Relaxed crystal structures

SrMg4Ga3 (P4/mmm), relaxed in PBEsol:
{"group": "P4/mmm", "cell": {"a": 4.53, "c": 8.962}, "sites": [["Sr", "1a", 0, 0, 0], ["Ga", "2h", 0.5, 0.5, 0.1369], ["Mg", "4i", 0, 0.5, 0.323], ["Ga", "1b", 0, 0, 0.5]]}

SrGa8 (I4/mmm), relaxed in PBEsol:
{"group": "I4/mmm", "cell": {"a": 4.259, "c": 19.344}, "sites": [["Sr", "2a", 0, 0, 0], ["Ga", "4e", 0, 0, 0.4347], ["Ga", "8g", 0, 0.5, 0.1469], ["Ga", "4e", 0, 0, 0.2425]]}

SrPd2Ga (R-3m), relaxed in r2SCAN:
{"group": "R-3m", "cell": {"a": 4.381, "c": 15.879}, "sites": [["Ga", "3a", 0, 0, 0], ["Sr", "3b", 0, 0, 0.5], ["Pd", "6c", 0, 0, 0.3014]]}

SrPt2Ga (R-3m), relaxed in PBEsol:
{"group": "R-3m", "cell": {"a": 4.365, "c": 15.738}, "sites": [["Ga", "3a", 0, 0, 0], ["Sr", "3b", 0, 0, 0.5], ["Pt", "6c", 0, 0, 0.3012]]}

SrPd2Ga (R-3m), relaxed in PBEsol:
{"group": "R-3m", "cell": {"a": 4.355, "c": 15.642}, "sites": [["Ga", "3a", 0, 0, 0], ["Sr", "3b", 0, 0, 0.5], ["Pd", "6c", 0, 0, 0.3008]]}

SrPd2Ga (P63/mmc), relaxed in r2SCAN:
{"group": "P6_3/mmc", "cell": {"a": 4.372, "c": 10.56}, "sites": [["Ga", "2a", 0, 0, 0], ["Sr", "2c", "1/3", "2/3", 0.25], ["Pd", "4f", "1/3", "2/3", 0.5506]]}

SrYPd4Ga2 (P-6m2), relaxed in PBEsol:
{"group": "P-6m2", "cell": {"a": 4.345, "c": 9.561}, "sites": [["Sr", "1c", "1/3", "2/3", 0], ["Y", "1f", "2/3", "1/3", 0.5], ["Ga", "2g", 0, 0, 0.2667], ["Pd", "2i", "2/3", "1/3", 0.2029], ["Pd", "2h", "1/3", "2/3", 0.3378]]}
